Relaxed surfaces of CaScBi (I4/mmm)

Miller indices refer to the conventional cell with roughly a = 4.6 Å, c = 16.6 Å. A slab's termination, or an adsorbate's site, needn't be the most stable one. Unless it was free, the lattice is the bulk crystal's, which may come from another functional.

A (001) slab (4 Bi, 4 Ca and 4 Sc atoms, net moment 3.2 μB), relaxed in r2SCAN:
12
Lattice="4.5896 0 0 0 4.5896 0 0 0 28.8743" pbc="T T F"
Ca 0 0 7.602
Bi 2.295 2.295 8.108
Sc 2.295 0 10.301
Sc 0 2.295 10.301
Bi 2.295 2.295 12.465
Ca 0 0 13.112
Ca 2.295 2.295 15.762
Bi 0 0 16.409
Sc 2.295 0 18.573
Sc 0 2.295 18.573
Bi 0 0 20.767
Ca 2.295 2.295 21.272

A (112) slab (8 Bi, 8 Ca and 8 Sc atoms, net moment 8.9 μB), relaxed in r2SCAN:
24
Lattice="6.4907 0 0 0 8.8679 0 0 0 25.5228" pbc="T T F"
Bi 0 0.744 7.521
Ca 3.245 1.379 7.776
Sc 1.583 7.126 8.341
Sc 4.908 7.126 8.341
Ca 0 3.839 8.669
Bi 3.245 4.547 8.829
Bi 3.245 8.492 10.596
Ca 0 0.253 10.784
Sc 1.63 5.894 11.269
Sc 4.86 5.894 11.269
Ca 3.245 2.725 11.671
Bi 0 3.315 11.953
Bi 0 7.295 13.57
Ca 3.245 7.884 13.852
Sc 1.63 4.716 14.254
Sc 4.86 4.716 14.254
Ca 0 1.488 14.739
Bi 3.245 2.118 14.926
Bi 3.245 6.062 16.694
Ca 0 6.771 16.854
Sc 1.583 3.484 17.181
Sc 4.908 3.484 17.181
Ca 3.245 0.363 17.747
Bi 0 0.997 18.002

A (100) slab (10 Bi, 10 Ca and 10 Sc atoms, net moment 8.8 μB), relaxed in r2SCAN:
30
Lattice="4.5896 0 0 0 16.5055 0 0 0 24.1993" pbc="T T F"
Ca 0 2.843 7.422
Sc 2.295 8.253 7.438
Ca 0 13.662 7.422
Sc 2.295 0 7.514
Bi 0 6.176 7.492
Bi 0 10.329 7.492
Ca 2.295 5.476 9.709
Ca 2.295 11.03 9.709
Sc 0 0 9.813
Bi 2.295 2.148 9.783
Sc 0 8.253 9.801
Bi 2.295 14.358 9.783
Sc 2.295 0 12.1
Ca 0 2.821 12.1
Bi 0 6.118 12.1
Sc 2.295 8.253 12.1
Bi 0 10.387 12.1
Ca 0 13.685 12.1
Sc 0 0 14.386
Bi 2.295 2.148 14.417
Sc 0 8.253 14.398
Bi 2.295 14.358 14.417
Ca 2.295 5.476 14.491
Ca 2.295 11.03 14.491
Sc 2.295 0 16.685
Bi 0 6.176 16.707
Bi 0 10.329 16.707
Ca 0 2.843 16.778
Sc 2.295 8.253 16.761
Ca 0 13.662 16.778

A (301) slab (14 Bi, 14 Ca and 14 Sc atoms, net moment 12.5 μB), relaxed in r2SCAN with the first 16 atoms held:
42
Lattice="4.5896 0 0 -2.2948 24.8644 0 0 0 25.4249" pbc="T T F"
Ca 2.295 10.795 10.815
Bi 2.295 14.076 11.119
Sc 0 16.223 11.318
Bi 2.295 18.37 11.517
Ca 2.295 21.652 11.822
Sc 0 24.441 12.08
Ca 0 2.365 12.339
Bi 0 5.647 12.643
Sc 2.295 7.794 12.842
Bi 0 9.941 13.041
Ca 0 13.223 13.345
Sc 2.295 16.011 13.603
Ca 0 18.8 13.862
Bi 0 22.082 14.166
Sc 2.295 24.229 14.365
Bi 2.295 1.511 14.564
Sc 2.295 0.033 7.625
Ca 0 2.839 7.726
Bi 0 6.167 8.068
Sc 2.295 8.247 8.235
Bi 0 10.303 8.506
Ca 0 13.597 8.71
Sc 2.295 16.428 9.055
Ca 0 19.22 9.216
Bi 0 22.542 9.561
Sc 2.295 24.628 9.795
Bi 2.295 1.947 10.015
Ca 2.295 5.256 10.21
Sc 0 8.004 10.566
Ca 2.295 4.78 14.94
Sc 0 7.538 15.118
Ca 2.295 10.258 15.427
Bi 2.295 13.705 15.844
Sc 0 15.954 15.796
Bi 2.295 17.926 16.056
Ca 2.295 21.188 16.451
Sc 0 24.013 16.628
Ca 0 1.95 16.988
Bi 0 5.246 17.226
Sc 2.295 7.276 17.45
Bi 0 9.352 17.637
Ca 0 12.457 17.584

A (312) slab (16 Bi, 16 Ca and 16 Sc atoms, net moment 15.9 μB), relaxed in r2SCAN:
48
Lattice="8.8679 0 0 4.1172 13.7141 0 0 0 25.7086" pbc="T T F"
Bi 9.614 3.258 7.565
Ca 8.012 10.335 7.765
Sc 8.445 0.509 8.036
Ca 3.756 4.271 8.127
Sc 5.981 7.255 8.072
Bi 11.012 11.57 8.139
Bi 6.191 12.79 8.916
Ca 9.127 6.169 8.962
Sc 4.662 10.117 9.147
Sc 7.13 3.34 9.19
Ca 5.112 0.234 9.428
Bi 3.325 7.291 9.526
Bi 7.31 8.665 10.428
Ca 1.451 1.993 10.496
Sc 12.445 12.673 10.729
Sc 5.89 5.904 10.818
Ca 10.396 9.76 10.875
Bi 4.545 3.077 11.04
Bi 8.493 4.474 11.825
Ca 6.73 11.555 11.882
Sc 7.121 1.676 12.09
Sc 4.666 8.616 12.08
Ca 2.694 5.553 12.31
Bi 9.808 12.632 12.462
Bi 0.802 0.259 13.247
Ca 7.915 7.338 13.399
Sc 5.944 4.276 13.629
Sc 3.488 11.215 13.619
Ca 3.88 1.336 13.827
Bi 10.985 8.417 13.883
Bi 6.065 9.815 14.669
Ca 9.082 3.131 14.833
Sc 4.719 6.988 14.891
Sc 7.033 0.219 14.98
Ca 9.159 10.898 15.212
Bi 3.299 4.227 15.281
Bi 7.285 5.6 16.182
Ca 5.498 12.657 16.281
Sc 3.48 9.551 16.519
Sc 5.948 2.774 16.562
Ca 10.351 6.722 16.746
Bi 4.418 0.102 16.793
Bi 8.466 1.321 17.569
Sc 4.629 5.636 17.636
Ca 6.854 8.62 17.582
Sc 11.033 12.382 17.673
Ca 2.597 2.556 17.944
Bi 9.864 9.633 18.144

A (213) slab (24 Bi, 24 Ca and 24 Sc atoms, net moment 24.9 μB), relaxed in r2SCAN:
72
Lattice="10.2627 0 0 -2.0525 17.6167 0 0 0 26.5585" pbc="T T F"
Ca 2.06 14.329 7.737
Ca 3.333 5.397 7.848
Sc -0.004 17.309 7.778
Bi 6.166 6.562 8.24
Bi 5.099 15.316 8.246
Bi 3.161 2.339 8.636
Bi 2.098 11.2 8.633
Sc 4.052 8.889 8.696
Sc 3.161 17.61 8.694
Ca 8.189 14.975 9.313
Sc 8.306 0.284 9.383
Ca 6.214 3.358 9.406
Ca 5.089 12.229 9.398
Ca 9.136 6.181 9.508
Sc 7.128 9.137 9.501
Bi 1.956 7.109 10.12
Sc 0.061 9.575 10.225
Bi 1.014 15.963 10.319
Sc 1.065 0.753 10.449
Bi 9.247 3.059 10.546
Bi 8.203 11.845 10.489
Ca 2.032 4.044 11.341
Ca 1.011 12.843 11.305
Sc 4.079 1.1 11.413
Ca 5.112 6.879 11.378
Sc 3.021 9.892 11.384
Ca 4.144 15.692 11.392
Bi 8.226 7.88 12.108
Bi 7.209 16.68 12.114
Sc 7.184 1.413 12.261
Sc 6.147 10.232 12.295
Bi 5.151 3.814 12.534
Bi 4.094 12.602 12.533
Sc -0.993 10.6 13.235
Ca 7.211 13.557 13.163
Sc -0.033 1.796 13.324
Ca 8.232 4.759 13.275
Ca 1.005 7.637 13.283
Ca -0.027 16.455 13.395
Bi 4.085 8.582 14.025
Bi 3.09 17.41 14.025
Sc 3.09 2.163 14.263
Sc 2.053 10.983 14.297
Bi -0.026 13.332 14.445
Bi 1.011 4.516 14.451
Sc 5.158 11.295 15.146
Sc 6.216 2.504 15.174
Ca 4.124 5.516 15.18
Ca 7.204 8.351 15.218
Ca 3.04 14.32 15.167
Ca 6.173 17.169 15.253
Bi -0.011 9.337 16.012
Bi 1.033 0.55 16.07
Sc 8.171 11.642 16.109
Bi 6.17 14.05 16.239
Sc 9.176 2.821 16.334
Bi 7.28 5.286 16.439
Sc 2.109 3.259 17.057
Ca 0.1 6.214 17.051
Ca 4.147 0.167 17.16
Ca 3.022 9.037 17.152
Sc 0.93 12.112 17.175
Ca -1.006 15.037 17.246
Bi 7.138 1.196 17.925
Sc 5.184 3.507 17.862
Bi 6.075 10.057 17.923
Sc 4.023 12.403 17.864
Bi 3.07 5.833 18.319
Bi 2.085 14.697 18.312
Ca 5.903 6.998 18.711
Sc 7.188 12.703 18.78
Ca 5.124 15.684 18.821

A (101) slab (6 Bi, 6 Ca and 6 Sc atoms, net moment 5.3 μB), relaxed in r2SCAN with the first 6 atoms held:
18
Lattice="4.5896 0 0 -2.2948 8.5659 0 0 0 27.5353" pbc="T T F"
Sc 0 7.336 11.932
Ca 0 1.469 12.682
Bi 0 4.644 13.565
Sc 2.295 6.722 14.143
Bi 2.295 0.233 14.72
Ca 2.295 3.408 15.603
Sc 0 8.553 7.627
Ca 0 2.69 8.19
Bi 0 5.913 9.106
Sc 2.295 7.933 9.723
Bi 2.295 1.482 10.316
Ca 2.295 4.666 11.137
Sc 0 6.108 16.381
Ca 0 0.208 17.133
Bi 0 3.443 17.999
Sc 2.295 5.597 18.687
Bi 0 7.552 19.162
Ca 2.295 2.119 19.702

A (301) slab (14 Bi, 14 Ca and 14 Sc atoms, net moment 11.4 μB), relaxed in r2SCAN with the first 16 atoms held:
42
Lattice="4.5896 0 0 -2.2948 24.8644 0 0 0 25.3792" pbc="T T F"
Sc 0 16.223 10.756
Bi 2.295 18.37 10.955
Ca 2.295 21.652 11.259
Sc 0 24.441 11.517
Ca 0 2.365 11.776
Bi 0 5.647 12.08
Sc 2.295 7.794 12.279
Bi 0 9.941 12.478
Ca 0 13.223 12.782
Sc 2.295 16.011 13.041
Ca 0 18.8 13.299
Bi 0 22.082 13.603
Sc 2.295 24.229 13.802
Bi 2.295 1.511 14.001
Ca 2.295 4.793 14.306
Sc 0 7.582 14.564
Bi 0 6.364 7.519
Sc 2.295 8.344 7.633
Bi 0 10.405 7.955
Ca 0 13.665 8.115
Sc 2.295 16.469 8.478
Ca 0 19.29 8.669
Bi 0 22.557 9.08
Sc 2.295 24.634 9.187
Ca 2.295 5.115 9.444
Bi 2.295 1.801 9.468
Sc 0 8.024 9.989
Ca 2.295 10.843 10.191
Bi 2.295 14.121 10.536
Ca 2.295 10.325 14.919
Bi 2.295 13.645 15.144
Sc 0 15.787 15.307
Bi 2.295 17.918 15.511
Ca 2.295 21.272 16.011
Sc 0 24.042 16.063
Ca 0 1.976 16.412
Bi 0 5.282 16.625
Sc 2.295 7.331 16.909
Bi 0 9.412 17.064
Ca 0 12.728 17.428
Sc 2.295 15.571 17.588
Ca 0 18.323 17.937

A (101) slab (12 Bi, 12 Ca and 12 Sc atoms, net moment 10.7 μB), relaxed in r2SCAN:
36
Lattice="4.5896 0 0 0 17.1318 0 0 0 28.2856" pbc="T T F"
Sc 2.295 0.006 7.65
Ca 0 2.72 8.217
Ca 2.295 11.323 8.538
Bi 0 5.905 9.106
Bi 2.295 14.474 9.11
Sc 2.295 7.858 9.533
Sc 0 16.501 9.742
Bi 2.295 1.475 10.339
Bi 0 10.025 10.258
Ca 2.295 4.681 11.091
Ca 0 13.229 11.195
Sc 0 7.337 11.874
Sc 2.295 15.903 11.933
Ca 2.295 10.035 12.628
Ca 0 1.473 12.704
Bi 0 4.672 13.549
Bi 2.295 13.219 13.606
Sc 2.295 6.721 14.136
Sc 0 15.288 14.149
Bi 2.295 0.206 14.736
Bi 0 8.79 14.68
Ca 2.295 3.404 15.581
Ca 0 11.974 15.657
Sc 0 6.106 16.353
Sc 2.295 14.671 16.412
Ca 2.295 8.78 17.091
Ca 0 0.196 17.194
Bi 0 3.402 17.946
Bi 2.295 11.983 18.028
Sc 2.295 5.508 18.543
Sc 0 14.151 18.753
Bi 0 7.535 19.176
Bi 2.295 16.104 19.18
Ca 0 10.686 19.748
Ca 2.295 2.157 20.069
Sc 0 4.871 20.636

A (102) slab (12 Bi, 12 Ca and 12 Sc atoms, net moment 9.2 μB), relaxed in r2SCAN with the first 15 atoms held:
36
Lattice="4.5896 0 0 0 18.8863 0 0 0 27.4569" pbc="T T F"
Bi 0 3.097 11.521
Bi 2.295 17.425 11.611
Ca 2.295 8.545 11.925
Sc 2.295 4.982 12.569
Sc 2.295 14.425 12.569
Ca 2.295 1.419 13.213
Bi 2.295 11.425 13.527
Bi 0 6.866 13.617
Ca 0 16.873 13.93
Sc 0 3.866 14.575
Sc 0 13.31 14.575
Ca 0 9.746 15.219
Bi 0 0.867 15.532
Bi 2.295 15.194 15.622
Ca 2.295 6.314 15.936
Bi 0 5.458 7.628
Sc 2.295 7.265 8.543
Sc 2.295 16.596 8.685
Ca 2.295 3.724 9.043
Bi 2.295 13.776 9.531
Bi 0 8.996 9.653
Ca 0 0.193 9.893
Sc 0 6.09 10.575
Sc 0 15.52 10.563
Ca 0 11.94 10.991
Sc 2.295 12.214 16.534
Sc 2.295 2.73 16.561
Ca 2.295 18.085 17.242
Bi 0 4.565 17.568
Bi 2.295 9.186 17.663
Ca 0 14.658 18.059
Sc 0 1.651 18.567
Sc 0 11.214 18.552
Ca 0 7.341 19.197
Bi 2.295 12.899 19.498
Ca 2.295 4.054 19.978

A (314) slab (16 Bi, 16 Ca and 16 Sc atoms, net moment 14 μB), relaxed in r2SCAN with the first 18 atoms held:
48
Lattice="8.8679 0 0 2.3754 14.318 0 0 0 26.2487" pbc="T T F"
Ca 5.074 13.87 11.617
Bi 4.486 6.612 11.831
Sc 5.899 1.228 11.862
Sc 7.086 8.387 11.862
Bi 9.687 10.163 11.893
Ca 9.099 2.904 12.107
Ca 3.886 9.654 12.987
Bi 3.298 2.395 13.2
Sc 5.899 4.171 13.231
Sc 7.086 11.33 13.231
Bi 8.499 5.946 13.262
Ca 10.287 13.005 13.476
Ca 2.698 5.437 14.356
Bi 7.311 1.729 14.631
Sc 5.899 7.113 14.6
Bi 4.486 12.497 14.57
Sc 7.086 14.272 14.6
Ca 9.099 8.789 14.845
Ca 6.071 12.052 7.612
Sc 9.398 13.605 7.956
Ca 1.355 1.192 8.137
Ca 5.224 8.106 8.812
Bi 4.506 0.733 8.982
Bi 0.723 4.194 9.107
Sc 8.292 9.822 9.129
Sc 7.089 2.439 9.222
Ca 2.668 11.212 9.329
Ca 3.837 3.777 10.202
Sc 7.13 5.418 10.49
Sc 8.258 12.624 10.546
Bi 8.493 0 10.568
Ca 1.372 7.085 10.556
Bi 5.698 10.842 10.57
Ca 1.479 1.278 15.719
Sc 4.732 2.932 15.906
Bi 3.289 8.323 15.927
Sc 5.891 9.94 16.073
Bi 8.42 11.867 16.099
Ca 7.95 4.629 16.456
Ca 2.689 11.384 17.096
Bi 2.158 4.118 17.186
Bi 7.167 7.603 17.295
Sc 5.853 13.127 17.289
Sc 4.664 5.875 17.374
Ca 6.845 0.514 17.743
Sc 3.387 1.822 18.554
Bi 3.471 14.131 18.648
Bi 5.903 3.423 18.673
